Relaxed structures from a DFT study of Ta on Hf's site in HfZrO4 (P21)

They can include metastable forms and reference structures, such as a clean host or a free molecule. Learned potentials proposed many of the starting structures, and made any amorphous part.

A periodic cell (Hf31O128TaZr32, charge -3), relaxed in r2SCAN:
192
Lattice="10.1016 -10.1551 -0.0009 -10.1016 -10.1551 0.0009 -10.097 0 -10.5312" pbc="T T T"
Hf -13.964 -15.229 -10.359
Hf -8.919 -15.205 -10.366
Hf -14.023 -10.12 -10.389
Hf -8.94 -10.131 -10.368
Hf -3.891 -10.138 -10.365
Hf -13.975 -5.045 -10.351
Hf -8.928 -5.086 -10.336
O -8.008 -2.102 -9.909
O -7.857 -16.935 -9.795
O -2.878 -11.96 -9.838
O -12.937 -11.939 -9.829
O -7.898 -11.917 -9.828
O -12.951 -6.86 -9.832
O -7.93 -6.921 -9.842
O -2.836 -6.89 -9.837
O -5.267 -8.865 -9.366
O -10.282 -13.928 -9.331
O -5.253 -13.933 -9.331
O -10.316 -8.874 -9.341
O -15.381 -8.838 -9.345
O -10.337 -3.83 -9.295
O -5.231 -3.795 -9.292
O -0.332 -8.795 -9.212
O -10.245 -16.453 -9.122
O -5.21 -16.456 -9.119
O -15.313 -11.404 -9.129
O -10.286 -11.399 -9.129
O -5.248 -11.407 -9.136
O -0.188 -11.447 -9.137
O -10.292 -6.351 -9.117
O -5.229 -6.335 -9.133
O -7.921 -19.681 -8.812
O -12.975 -14.513 -8.605
O -7.936 -14.47 -8.6
O -2.903 -14.518 -8.597
O -2.94 -9.483 -8.6
O -13.013 -9.429 -8.618
O -7.966 -9.442 -8.619
O -7.989 -4.438 -8.555
Zr -8.933 -17.807 -8.146
Zr -13.96 -12.673 -8.067
Zr -8.92 -12.651 -8.063
Zr -3.879 -12.666 -8.056
Zr -13.974 -7.589 -8.065
Zr -8.919 -7.6 -8.06
Zr -3.864 -7.609 -8.078
Zr -8.97 -2.548 -8.048
Zr -16.352 -10.124 -7.779
Zr -6.247 -10.124 -7.751
Zr -1.151 -10.128 -7.781
Zr -11.266 -15.212 -7.729
Zr -6.255 -15.207 -7.724
Zr -11.301 -10.129 -7.741
Zr -11.296 -5.071 -7.721
Zr -6.232 -5.057 -7.733
O -7.215 -1.83 -7.251
O -7.212 -17.071 -7.206
O -12.256 -11.966 -7.181
O -7.211 -11.968 -7.173
O -2.161 -12.004 -7.197
O -12.267 -6.906 -7.183
O -7.21 -6.897 -7.205
O -2.17 -6.881 -7.192
O -9.914 -13.94 -6.662
O -4.881 -13.942 -6.663
O -14.977 -8.864 -6.685
O -9.937 -8.868 -6.676
O -4.889 -8.873 -6.729
O 0.223 -8.888 -6.661
O -9.938 -3.805 -6.653
O -4.862 -3.789 -6.664
O -9.916 -16.496 -6.476
O -4.862 -16.482 -6.46
O -14.965 -11.401 -6.477
O -9.902 -11.402 -6.472
O -4.851 -11.399 -6.487
O 0.183 -11.412 -6.467
O -4.858 -6.33 -6.458
O -9.914 -6.333 -6.446
O -2.212 -14.488 -5.961
O -12.315 -9.395 -5.971
O -7.263 -9.386 -6.014
O -2.198 -9.383 -5.988
O 2.838 -9.416 -6.024
O -7.252 -4.309 -5.966
O -2.191 -4.313 -5.958
O -7.255 -14.483 -5.942
Hf -6.24 -17.752 -5.457
Hf -6.23 -2.515 -5.462
Hf -11.254 -12.665 -5.42
Hf -1.19 -12.682 -5.437
Hf -6.21 -12.642 -5.41
Hf -11.266 -7.603 -5.413
Hf -6.227 -7.607 -5.428
Hf -1.182 -7.605 -5.446
Hf -8.941 -15.23 -5.093
Hf -3.888 -15.217 -5.081
Hf -13.992 -10.128 -5.107
Hf -8.921 -10.125 -5.079
Hf -3.89 -10.124 -5.102
Hf 1.161 -10.129 -5.111
Hf -8.923 -5.071 -5.073
Hf -3.865 -5.066 -5.09
O -2.853 -17.016 -4.566
O -2.846 -11.939 -4.563
O 2.204 -11.923 -4.593
O 2.168 -6.915 -4.603
O -7.88 -6.818 -4.564
O -2.832 -6.842 -4.559
O -2.841 -1.763 -4.568
O -7.888 -11.908 -4.535
O -5.12 -8.774 -4.178
O -5.231 -13.934 -4.068
O -0.199 -13.948 -4.066
O -10.305 -8.872 -4.078
O -0.207 -8.87 -4.071
O 4.84 -8.856 -4.089
O -5.228 -3.754 -4.084
O -0.198 -3.776 -4.05
O -5.255 -16.461 -3.858
O -10.279 -11.391 -3.873
O -5.24 -11.372 -3.904
O -0.178 -11.406 -3.874
O 4.866 -11.389 -3.876
O -0.191 -6.332 -3.864
O -0.15 -16.5 -3.829
O -5.222 -6.288 -3.845
O -7.873 -9.325 -3.465
O -2.912 -19.584 -3.351
O 2.179 -14.447 -3.367
O 2.153 -9.437 -3.367
O -8.013 -14.646 -3.331
O -2.887 -14.524 -3.34
O -2.878 -9.45 -3.341
O -2.887 -4.339 -3.335
Zr -3.888 -17.728 -2.798
Zr 1.178 -12.665 -2.809
Zr -3.907 -12.641 -2.809
Zr -3.913 -7.641 -2.799
Zr 1.184 -7.588 -2.807
Zr -3.861 -2.495 -2.809
Zr -8.872 -12.671 -2.736
Zr -8.826 -7.65 -2.734
Zr -1.184 -15.239 -2.463
Zr -11.302 -10.148 -2.482
Zr -1.191 -10.147 -2.472
Zr 3.859 -10.122 -2.48
Zr -1.179 -5.061 -2.461
Zr -6.215 -4.983 -2.483
Zr -6.255 -15.131 -2.435
O -6.878 -12.61 -2.151
Zr -6.507 -10.411 -2.232
O 2.9 -6.923 -1.954
O -2.175 -17.056 -1.93
O -2.136 -12.003 -1.941
O 2.89 -11.96 -1.936
O -2.163 -6.912 -1.936
O -7.213 -6.697 -1.925
O -2.168 -1.838 -1.911
O 0.196 -13.961 -1.418
O -9.979 -8.926 -1.449
O -4.934 -8.884 -1.37
O 0.174 -8.88 -1.415
O 5.212 -8.862 -1.425
O -4.85 -3.757 -1.393
O 0.204 -3.826 -1.357
O -4.765 -13.984 -1.343
O -4.853 -16.493 -1.205
O 0.199 -16.514 -1.161
O -4.763 -11.442 -1.23
O 0.198 -11.417 -1.198
O 5.235 -11.389 -1.214
O -4.829 -6.296 -1.212
O 0.189 -6.349 -1.195
O 0.144 -1.331 -1.192
O -7.48 -8.971 -0.899
O -2.16 -14.511 -0.673
O 2.853 -14.42 -0.694
O -2.218 -9.408 -0.706
O 2.835 -9.405 -0.717
O 7.863 -9.414 -0.71
O -2.195 -4.349 -0.691
O 2.919 -4.505 -0.605
Hf -1.154 -17.815 -0.169
Hf -6.191 -12.703 -0.197
Hf -1.187 -12.689 -0.179
Hf 3.873 -12.657 -0.167
Hf -1.193 -7.609 -0.186
Hf 3.863 -7.584 -0.195
Hf -6.21 -7.522 -0.207
Ta -8.541 -10.467 -0.147
Hf -1.186 -2.541 -0.128

A periodic cell (Hf31O128TaZr32, charge -3), relaxed in r2SCAN:
192
Lattice="10.1016 -10.1551 -0.0009 -10.1016 -10.1551 0.0009 -10.097 0 -10.5312" pbc="T T T"
Hf -13.968 -15.242 -10.357
Hf -8.942 -15.147 -10.378
Hf -13.954 -10.167 -10.379
Hf -3.852 -10.164 -10.362
Hf -8.91 -10.133 -10.373
Hf -13.97 -5.102 -10.357
Hf -8.908 -5.03 -10.338
Ta -18.686 -10.402 -9.977
O -8.136 -2.298 -10.031
O -2.852 -11.972 -9.851
O -7.906 -6.909 -9.864
O -7.887 -16.813 -9.849
O -12.907 -11.953 -9.818
O -7.883 -11.934 -9.843
O -12.935 -6.872 -9.835
O -2.837 -6.894 -9.844
O -15.26 -8.914 -9.401
O -10.277 -8.869 -9.354
O -5.248 -13.967 -9.349
O -10.309 -13.914 -9.317
O -5.226 -8.89 -9.343
O -0.078 -8.901 -9.309
O -10.356 -3.824 -9.298
O -5.251 -3.84 -9.307
O -15.248 -11.503 -9.161
O -0.244 -11.433 -9.189
O -10.314 -16.456 -9.146
O -5.236 -16.528 -9.086
O -10.255 -11.393 -9.139
O -5.221 -11.426 -9.128
O -5.222 -6.361 -9.123
O -10.281 -6.344 -9.135
O -7.691 -19.088 -8.831
O -12.994 -14.545 -8.601
O -7.944 -14.456 -8.601
O -2.912 -14.544 -8.591
O -12.952 -9.456 -8.624
O -7.926 -9.446 -8.619
O -2.856 -9.447 -8.615
O -7.986 -4.518 -8.549
Zr -8.936 -17.652 -8.101
Zr -8.906 -12.653 -8.059
Zr -3.838 -12.689 -8.075
Zr -13.993 -7.66 -8.055
Zr -8.903 -7.587 -8.086
Zr -3.838 -7.61 -8.079
Zr -8.92 -2.528 -8.081
Zr -13.957 -12.695 -8.034
Zr -16.581 -10.353 -7.947
Zr -1.11 -10.129 -7.757
Zr -11.281 -15.191 -7.716
Zr -6.234 -15.209 -7.738
Zr -11.271 -10.14 -7.744
Zr -6.212 -10.134 -7.742
Zr -11.282 -5.065 -7.732
Zr -6.231 -5.074 -7.717
O -12.223 -11.997 -7.194
O -7.196 -11.959 -7.185
O -2.148 -11.985 -7.195
O -7.176 -6.951 -7.207
O -12.264 -6.92 -7.199
O -2.149 -6.89 -7.188
O -7.095 -2.107 -7.245
O -7.248 -16.963 -7.149
O -9.907 -13.932 -6.66
O -4.872 -13.945 -6.671
O -9.903 -8.875 -6.708
O -4.846 -8.883 -6.682
O 0.217 -8.837 -6.682
O -14.934 -8.861 -6.639
O -9.927 -3.804 -6.624
O -4.827 -3.839 -6.64
O -4.869 -16.48 -6.459
O -14.928 -11.453 -6.47
O -9.887 -11.407 -6.47
O -4.837 -11.41 -6.472
O -4.84 -6.357 -6.456
O -9.9 -6.342 -6.471
O -9.926 -16.449 -6.446
O 0.176 -11.402 -6.448
O 2.82 -9.436 -6.059
O -2.215 -14.485 -5.964
O -7.251 -14.448 -5.954
O -12.287 -9.427 -5.976
O -7.228 -9.413 -5.977
O -2.179 -9.397 -5.977
O -2.188 -4.327 -5.952
O -7.207 -4.415 -5.914
Hf -6.223 -17.807 -5.5
Hf -11.275 -7.616 -5.456
Hf -11.258 -12.674 -5.424
Hf -6.213 -12.67 -5.434
Hf -1.169 -12.689 -5.437
Hf -6.217 -7.611 -5.437
Hf -1.166 -7.599 -5.438
Hf -6.184 -2.561 -5.438
Hf -8.908 -15.212 -5.08
Hf -3.889 -15.231 -5.095
Hf -14.009 -10.138 -5.141
Hf -8.912 -10.138 -5.115
Hf -3.856 -10.139 -5.109
Hf 1.185 -10.134 -5.127
Hf -8.928 -5.072 -5.093
Hf -3.867 -5.082 -5.086
O -2.836 -17.019 -4.572
O 2.215 -11.956 -4.61
O -7.888 -11.937 -4.557
O -2.841 -11.937 -4.564
O -7.894 -6.875 -4.585
O -2.842 -6.879 -4.56
O 2.207 -6.878 -4.571
O -2.838 -1.799 -4.567
O -5.245 -13.946 -4.063
O -0.197 -13.947 -4.052
O -10.275 -8.879 -4.138
O -5.232 -8.877 -4.082
O -0.189 -8.868 -4.076
O 4.833 -8.884 -4.072
O -0.182 -3.785 -4.052
O -5.229 -3.81 -4.048
O -5.217 -16.501 -3.863
O -0.183 -16.49 -3.864
O -10.273 -11.405 -3.882
O -5.223 -11.408 -3.879
O -0.168 -11.412 -3.862
O 4.886 -11.417 -3.868
O -0.176 -6.33 -3.853
O -5.221 -6.343 -3.844
O -2.888 -19.585 -3.365
O -7.937 -9.436 -3.375
O 2.165 -9.449 -3.368
O -7.943 -14.527 -3.32
O -2.898 -14.514 -3.339
O 2.157 -14.522 -3.336
O -2.884 -9.439 -3.348
O -2.88 -4.367 -3.343
Zr -3.852 -17.762 -2.806
Zr -3.874 -12.667 -2.794
Zr 1.2 -12.671 -2.817
Zr -8.916 -12.635 -2.763
Zr -8.918 -7.604 -2.8
Zr -3.883 -7.612 -2.77
Zr 1.199 -7.592 -2.81
Zr -3.844 -2.523 -2.8
Zr -6.226 -15.225 -2.463
Zr -1.188 -15.217 -2.459
Zr -11.257 -10.131 -2.478
Zr -6.247 -10.146 -2.465
Zr -1.169 -10.129 -2.479
Zr 3.883 -10.131 -2.485
Zr -6.234 -5.083 -2.441
Zr -1.174 -5.051 -2.447
O -2.179 -17.025 -1.905
O -7.159 -12.013 -1.937
O -2.152 -11.964 -1.929
O 2.905 -11.964 -1.943
O -7.215 -6.907 -1.913
O -2.159 -6.897 -1.925
O 2.921 -6.943 -1.947
O -2.135 -1.832 -1.921
O -10.075 -8.746 -1.56
O -4.861 -13.943 -1.386
O 0.171 -13.918 -1.415
O -4.899 -8.889 -1.431
O 0.194 -8.864 -1.419
O 5.244 -8.88 -1.411
O -4.863 -3.808 -1.409
O 0.188 -3.783 -1.391
O -4.848 -16.495 -1.197
O 0.193 -16.443 -1.189
O -9.847 -11.358 -1.219
O -4.829 -11.407 -1.228
O 0.209 -11.395 -1.209
O 5.258 -11.416 -1.21
O -4.892 -6.362 -1.156
O 0.209 -6.319 -1.195
O -7.338 -9.408 -0.771
O -2.202 -14.466 -0.692
O 2.829 -14.422 -0.726
O -2.192 -9.395 -0.719
O 2.866 -9.415 -0.713
O 7.895 -9.42 -0.697
O 2.908 -4.442 -0.694
O -2.205 -4.34 -0.699
Hf -1.128 -17.81 -0.182
Hf -1.168 -12.665 -0.179
Hf 3.891 -12.681 -0.181
Hf -1.164 -7.59 -0.169
Hf 3.887 -7.61 -0.177
Hf -1.111 -2.489 -0.183
Hf -6.218 -12.692 -0.142
Hf -6.334 -7.683 -0.094

A periodic cell (Hf15O64TaZr16, charge -2, atomic moments summing to 0.8 μB), relaxed in r2SCAN:
96
Lattice="-0.0046 0 10.5321 10.0993 0 5.2652 -0.0023 10.1551 5.266" pbc="T T T"
Zr 1.149 2.667 2.446
O 2.849 3.305 3.377
O 0.2 1.323 3.831
O 5.196 1.258 3.846
O 0.177 6.389 3.889
O 0.168 3.867 4.086
O 2.801 0.71 4.489
O 7.879 0.743 4.577
O 2.884 5.753 4.581
Hf 3.862 2.508 5.062
Hf 1.154 0.018 5.425
Hf 1.189 5.104 5.475
O 2.083 8.013 5.827
O 2.186 3.248 5.952
O 7.24 3.248 5.975
O 4.834 1.243 6.441
O 10.021 1.245 6.484
O 4.848 6.302 6.477
O 4.862 3.769 6.712
O 2.144 0.695 7.178
O 7.214 0.697 7.178
O 2.131 5.666 7.249
O 7.184 5.77 7.209
Zr 1.161 2.561 7.729
Zr 6.207 7.617 7.749
Zr 1.189 7.666 7.729
Zr 6.213 2.51 7.763
Zr 3.665 10.04 7.963
Zr 8.951 0.028 8.05
Zr 3.853 5.021 8.119
Zr 8.888 5.125 8.099
O 7.918 3.259 8.615
O 2.972 8.155 8.595
O 7.955 8.3 8.612
O 2.88 3.152 8.653
O 0.051 1.403 9.008
O 5.185 1.23 9.097
O 5.239 6.304 9.141
O 0.146 6.404 9.165
O 0.182 3.874 9.347
O 5.25 8.862 9.309
O 5.194 3.752 9.409
O 0.15 8.926 9.352
O 2.82 0.594 9.846
O 7.896 0.761 9.805
O 2.84 5.816 9.857
O 7.885 5.801 9.856
Hf 8.926 2.561 10.363
Hf 3.885 7.591 10.374
Hf 8.957 7.652 10.357
Hf 3.74 2.426 10.482
Hf 6.211 5.023 10.717
Hf 1.134 5.171 10.71
Hf 6.193 10.146 10.669
O 2.182 3.486 11.224
O 7.225 8.336 11.216
O 2.188 8.363 11.21
O 7.261 3.269 11.252
O 4.958 1.228 11.672
O 9.902 1.28 11.678
O 4.847 6.31 11.731
O 9.879 6.344 11.76
O 9.898 3.818 11.944
O 4.86 8.869 11.92
O 9.832 8.862 11.885
O 4.857 3.75 12.001
O 2.454 1.248 12.214
O 7.241 0.678 12.452
O 2.123 5.838 12.492
O 7.19 5.77 12.474
Zr 6.219 2.479 13.027
Zr 6.244 7.617 12.985
Zr 1.166 7.678 13.041
Zr 3.838 5.071 13.324
Zr 8.913 5.102 13.346
Zr 3.845 10.135 13.318
Zr 8.952 0.019 13.351
O 2.94 8.268 13.84
O 7.91 3.272 13.907
O 7.93 8.331 13.877
O 5.228 6.33 14.39
O 5.216 3.796 14.633
O 5.27 8.866 14.57
O 0.242 8.96 14.63
O 7.876 5.829 15.122
Hf 8.939 2.522 15.607
Hf 3.916 7.556 15.596
Hf 8.905 7.635 15.639
Hf 6.241 10.134 15.944
Hf 6.22 5.033 15.987
Ta 1.408 9.983 16.372
O 7.228 8.338 16.516
O 9.858 6.396 17.046
O 4.828 8.829 17.149
O 9.856 3.845 17.193
O 9.91 8.911 17.204

A periodic cell (Hf31O128TaZr32, charge -2, atomic moments summing to 0.8 μB), relaxed in r2SCAN:
192
Lattice="10.1016 -10.1551 -0.0009 -10.1016 -10.1551 0.0009 -10.097 0 -10.5312" pbc="T T T"
Hf -13.953 -15.25 -10.362
Hf -8.944 -15.139 -10.376
Hf -13.964 -10.158 -10.389
Hf -3.849 -10.159 -10.364
Hf -8.913 -10.13 -10.371
Hf -13.972 -5.1 -10.36
Hf -8.906 -5.048 -10.342
Ta -18.782 -10.311 -9.966
O -7.987 -2.109 -9.976
O -2.854 -11.964 -9.853
O -7.898 -6.898 -9.856
O -7.894 -16.81 -9.848
O -12.945 -11.953 -9.827
O -7.888 -11.931 -9.842
O -12.933 -6.869 -9.83
O -2.831 -6.885 -9.841
O -15.239 -8.9 -9.385
O -10.169 -19.049 -9.31
O -5.244 -13.965 -9.35
O -10.313 -13.909 -9.317
O -10.28 -8.863 -9.349
O -5.221 -8.886 -9.343
O -10.308 -3.805 -9.32
O -5.23 -3.829 -9.335
O -15.354 -11.459 -9.19
O -0.252 -11.443 -9.19
O -10.314 -16.455 -9.145
O -5.237 -16.525 -9.083
O -10.269 -11.39 -9.139
O -5.222 -11.421 -9.13
O -5.216 -6.355 -9.124
O -10.272 -6.334 -9.136
O -7.636 -19.051 -8.834
O -12.998 -14.524 -8.601
O -2.895 -14.53 -8.602
O -7.945 -14.45 -8.602
O -12.958 -9.464 -8.624
O -7.928 -9.441 -8.616
O -2.848 -9.439 -8.618
O -7.947 -4.455 -8.582
Zr -8.931 -17.633 -8.085
Zr -13.983 -12.668 -8.063
Zr -3.839 -12.683 -8.078
Zr -8.91 -12.646 -8.059
Zr -13.978 -7.646 -8.057
Zr -8.902 -7.589 -8.079
Zr -3.838 -7.608 -8.074
Zr -8.899 -2.487 -8.08
Zr -16.523 -10.263 -7.83
Zr -11.291 -15.18 -7.719
Zr -6.234 -15.2 -7.74
Zr -11.275 -10.136 -7.741
Zr -6.214 -10.132 -7.741
Zr -1.117 -10.129 -7.74
Zr -6.223 -5.068 -7.724
Zr -11.268 -5.049 -7.741
O -12.246 -11.992 -7.197
O -7.199 -11.952 -7.186
O -2.147 -11.977 -7.195
O -12.252 -6.903 -7.201
O -7.18 -6.93 -7.204
O -2.15 -6.884 -7.187
O -7.112 -2.01 -7.209
O -7.248 -16.95 -7.138
O -9.913 -13.924 -6.663
O -4.867 -13.943 -6.678
O -14.987 -8.867 -6.675
O -9.909 -8.868 -6.699
O -4.848 -8.877 -6.681
O 0.219 -8.829 -6.679
O -4.834 -3.814 -6.655
O -9.913 -3.786 -6.644
O -4.857 -16.481 -6.459
O -14.944 -11.42 -6.485
O -9.901 -11.399 -6.466
O -4.837 -11.406 -6.474
O -9.891 -6.329 -6.476
O -4.841 -6.345 -6.454
O -9.925 -16.442 -6.45
O 0.178 -11.397 -6.444
O -2.201 -14.48 -5.971
O -7.251 -14.442 -5.957
O -12.306 -9.401 -5.983
O -7.234 -9.403 -5.973
O -2.177 -9.393 -5.976
O 2.813 -9.425 -6.039
O -7.211 -4.384 -5.931
O -2.189 -4.327 -5.949
Hf -6.216 -17.778 -5.481
Hf -11.27 -7.601 -5.457
Hf -11.267 -12.672 -5.428
Hf -6.215 -12.667 -5.438
Hf -1.165 -12.687 -5.44
Hf -6.215 -7.605 -5.436
Hf -1.17 -7.589 -5.436
Hf -6.187 -2.552 -5.429
Hf -8.911 -15.203 -5.085
Hf -3.876 -15.225 -5.104
Hf -13.997 -10.137 -5.129
Hf -8.915 -10.134 -5.109
Hf -3.859 -10.134 -5.11
Hf 1.17 -10.133 -5.106
Hf -8.921 -5.06 -5.1
Hf -3.867 -5.078 -5.084
O -2.837 -17.017 -4.572
O -7.89 -11.929 -4.564
O -2.837 -11.934 -4.569
O 2.214 -11.948 -4.592
O -7.889 -6.863 -4.581
O -2.846 -6.874 -4.557
O 2.209 -6.866 -4.566
O -2.849 -1.79 -4.573
O -5.239 -13.949 -4.076
O -0.187 -13.939 -4.059
O -10.279 -8.869 -4.127
O -5.236 -8.876 -4.083
O -0.194 -8.862 -4.071
O 4.844 -8.88 -4.082
O -0.183 -3.778 -4.055
O -5.231 -3.811 -4.049
O -5.217 -16.503 -3.87
O -0.187 -16.477 -3.875
O -10.276 -11.399 -3.873
O -5.217 -11.408 -3.885
O -0.167 -11.406 -3.858
O 4.884 -11.416 -3.868
O -0.177 -6.324 -3.857
O -5.223 -6.344 -3.838
O -2.882 -19.586 -3.36
O -2.886 -14.51 -3.352
O -7.945 -9.438 -3.35
O 2.164 -9.44 -3.364
O -7.945 -14.524 -3.328
O 2.159 -14.528 -3.332
O -2.888 -9.439 -3.346
O -2.877 -4.359 -3.344
Zr -3.846 -17.763 -2.806
Zr -3.86 -12.67 -2.814
Zr 1.202 -12.668 -2.81
Zr -8.917 -12.637 -2.77
Zr -8.928 -7.587 -2.808
Zr -3.888 -7.615 -2.764
Zr 1.193 -7.587 -2.808
Zr -3.849 -2.523 -2.796
Zr -6.231 -15.236 -2.485
Zr -1.18 -15.204 -2.466
Zr -6.248 -10.157 -2.478
Zr -11.246 -10.121 -2.466
Zr -1.173 -10.126 -2.476
Zr 3.88 -10.131 -2.482
Zr -1.174 -5.048 -2.451
Zr -6.237 -5.097 -2.433
O -7.14 -12.045 -1.973
O -2.169 -17.021 -1.907
O -2.151 -11.965 -1.93
O 2.904 -11.959 -1.937
O -7.217 -6.953 -1.893
O -2.163 -6.893 -1.923
O 2.916 -6.935 -1.944
O -2.133 -1.823 -1.928
O -10.037 -8.748 -1.532
O -4.848 -13.972 -1.417
O 0.167 -13.908 -1.412
O -4.905 -8.9 -1.427
O 0.19 -8.861 -1.415
O 5.244 -8.882 -1.416
O -4.866 -3.814 -1.41
O 0.195 -3.779 -1.393
O -4.847 -16.503 -1.201
O 0.196 -16.431 -1.199
O -9.842 -11.353 -1.196
O -4.82 -11.433 -1.235
O 0.204 -11.391 -1.205
O 5.259 -11.417 -1.209
O 0.207 -6.32 -1.2
O -4.897 -6.369 -1.147
O -2.198 -14.464 -0.696
O 2.828 -14.424 -0.727
O -7.269 -9.536 -0.689
O -2.198 -9.392 -0.717
O 2.864 -9.411 -0.711
O 7.902 -9.403 -0.697
O 2.899 -4.42 -0.707
O -2.203 -4.337 -0.701
Hf -1.13 -17.787 -0.191
Hf -6.179 -12.743 -0.214
Hf -1.176 -12.659 -0.177
Hf 3.889 -12.679 -0.179
Hf -1.166 -7.59 -0.171
Hf 3.89 -7.612 -0.177
Hf -1.126 -2.493 -0.189
Hf -6.337 -7.699 -0.064

A periodic cell (Hf15O64TaZr16, charge -2, atomic moments summing to 0.8 μB), relaxed in r2SCAN:
96
Lattice="-0.0046 0 10.5321 10.0993 0 5.2652 -0.0023 10.1551 5.266" pbc="T T T"
O 2.157 0.672 1.95
Zr 1.189 2.45 2.331
Zr 3.872 0.009 2.798
O 2.88 3.256 3.348
O 0.166 6.361 3.85
O 0.185 1.275 3.921
O 5.221 1.281 3.875
O 0.149 3.839 4.072
O 2.847 0.74 4.575
O 7.848 0.768 4.557
O 2.829 5.825 4.564
Hf 3.852 2.544 5.084
Hf 1.15 0.03 5.429
Hf 1.153 5.069 5.417
Hf 6.204 0.008 5.456
O 2.185 3.281 5.975
O 7.257 3.284 5.977
O 2.191 8.416 5.96
O 4.816 1.283 6.473
O 4.847 6.353 6.453
O 9.66 1.187 6.577
O 4.859 3.814 6.67
O 2.124 0.708 7.187
O 7.115 0.665 7.229
O 2.159 5.808 7.169
O 7.198 5.788 7.191
Zr 6.226 2.528 7.721
Zr 6.23 7.623 7.728
Zr 1.183 7.652 7.691
Zr 1.17 2.55 7.757
Zr 3.826 0.021 8.103
Zr 8.904 0.004 8.099
Zr 3.859 5.096 8.059
Zr 8.922 5.071 8.06
O 7.924 3.241 8.608
O 2.888 3.264 8.607
O 2.886 8.328 8.605
O 7.931 8.334 8.612
O 0.148 1.281 9.138
O 0.171 6.369 9.119
O 5.225 6.353 9.116
O 5.225 1.273 9.154
O 0.227 3.834 9.331
O 5.234 3.818 9.341
O 0.189 8.894 9.311
O 5.237 8.895 9.327
O 2.823 0.775 9.829
O 7.873 0.752 9.847
O 7.889 5.82 9.822
O 2.836 5.861 9.803
Hf 3.864 2.543 10.369
Hf 8.938 2.55 10.357
Hf 3.859 7.636 10.361
Hf 8.933 7.638 10.354
Hf 6.2 0.008 10.707
Hf 1.18 5.123 10.712
Hf 6.226 5.076 10.705
Ta 1.094 0.084 10.774
O 7.27 3.287 11.244
O 7.215 8.34 11.214
O 2.178 8.378 11.217
O 2.346 3.492 11.279
O 4.845 1.285 11.744
O 4.844 6.347 11.706
O 9.896 6.333 11.714
O 9.877 1.291 11.76
O 9.918 3.814 11.949
O 9.846 8.838 11.892
O 4.832 8.89 11.932
O 4.93 3.816 11.963
O 7.187 0.702 12.459
O 7.206 5.795 12.455
O 2.145 5.868 12.456
Zr 6.25 2.548 13.025
Zr 6.199 7.624 12.991
Zr 1.155 7.675 13.004
Zr 3.811 5.048 13.304
Zr 8.916 5.098 13.332
Zr 8.907 0.015 13.357
O 7.954 3.267 13.893
O 2.893 8.327 13.867
O 7.914 8.297 13.878
O 5.208 6.335 14.375
O 5.238 3.807 14.612
O 0.211 8.898 14.557
O 5.233 8.883 14.603
O 7.892 5.815 15.103
Hf 3.838 7.622 15.617
Hf 8.917 7.625 15.617
Hf 8.975 2.533 15.651
Hf 6.214 5.07 15.964
O 7.236 8.354 16.496
O 9.876 6.367 17.001
O 9.918 3.819 17.16
O 4.857 8.884 17.198
O 9.881 8.912 17.167

A periodic cell (Hf15O64TaZr16, charge -2, atomic moments summing to 0.8 μB), relaxed in r2SCAN:
96
Lattice="-0.0046 0 10.5321 10.0993 0 5.2652 -0.0023 10.1551 5.266" pbc="T T T"
O 2.132 0.716 1.94
Zr 1.192 2.511 2.443
Zr 3.854 0.013 2.795
O 2.877 3.279 3.368
O 0.175 1.27 3.901
O 5.183 1.286 3.871
O 0.168 6.321 3.863
O 0.18 3.804 4.083
O 2.822 0.767 4.566
O 7.803 0.864 4.563
O 2.842 5.828 4.578
Hf 3.857 2.552 5.106
Hf 1.151 0.02 5.446
Hf 1.159 5.08 5.436
Hf 6.201 0.022 5.451
O 2.195 3.299 5.989
O 7.259 3.318 6.005
O 2.199 8.407 5.977
O 9.764 1.248 6.543
O 4.832 1.294 6.478
O 4.846 6.359 6.474
O 4.864 3.822 6.689
O 2.141 0.71 7.192
O 7.15 0.698 7.226
O 2.16 5.813 7.188
O 7.203 5.797 7.208
Zr 1.181 7.647 7.72
Zr 6.231 7.635 7.744
Zr 1.154 2.543 7.76
Zr 6.216 2.541 7.75
Zr 3.825 0.003 8.113
Zr 8.907 0.011 8.078
Zr 3.857 5.095 8.078
Zr 8.906 5.072 8.079
O 7.929 3.24 8.631
O 2.88 3.264 8.618
O 2.889 8.334 8.614
O 7.944 8.334 8.633
O 5.229 6.348 9.138
O 0.185 6.369 9.142
O 0.201 1.292 9.19
O 5.228 1.268 9.16
O 0.193 3.837 9.345
O 0.195 8.903 9.31
O 5.245 8.903 9.331
O 5.23 3.811 9.355
O 2.828 0.75 9.845
O 7.89 0.743 9.844
O 2.838 5.844 9.83
O 7.889 5.815 9.843
Hf 3.857 2.524 10.375
Hf 8.93 2.539 10.385
Hf 3.877 7.636 10.368
Hf 8.941 7.651 10.353
Ta 1.093 0.01 10.746
Hf 6.219 0.004 10.726
Hf 1.176 5.098 10.72
Hf 6.222 5.074 10.721
O 2.198 8.376 11.219
O 7.235 8.377 11.231
O 7.254 3.28 11.252
O 2.249 3.358 11.256
O 4.845 1.279 11.749
O 9.903 6.346 11.731
O 4.847 6.355 11.73
O 9.906 1.296 11.759
O 9.86 8.848 11.912
O 4.846 8.904 11.928
O 4.895 3.808 11.973
O 9.908 3.823 11.955
O 7.194 0.695 12.47
O 2.156 5.806 12.461
O 7.202 5.808 12.462
Zr 6.261 2.519 13.034
Zr 1.163 7.648 12.993
Zr 6.215 7.646 12.994
Zr 3.857 5.079 13.335
Zr 8.912 5.118 13.343
O 7.938 3.304 13.898
O 2.932 8.301 13.86
O 7.933 8.315 13.883
O 5.229 6.347 14.4
O 0.312 8.826 14.541
O 5.241 3.813 14.631
O 5.253 8.885 14.608
O 7.895 5.828 15.116
Hf 8.916 2.56 15.647
Hf 3.853 7.63 15.63
Hf 8.924 7.634 15.636
Hf 6.214 5.095 15.983
O 7.232 8.347 16.499
O 9.882 6.348 17.008
O 9.89 8.899 17.148
O 9.928 3.806 17.2
O 4.854 8.894 17.2
Zr 8.935 10.135 18.681
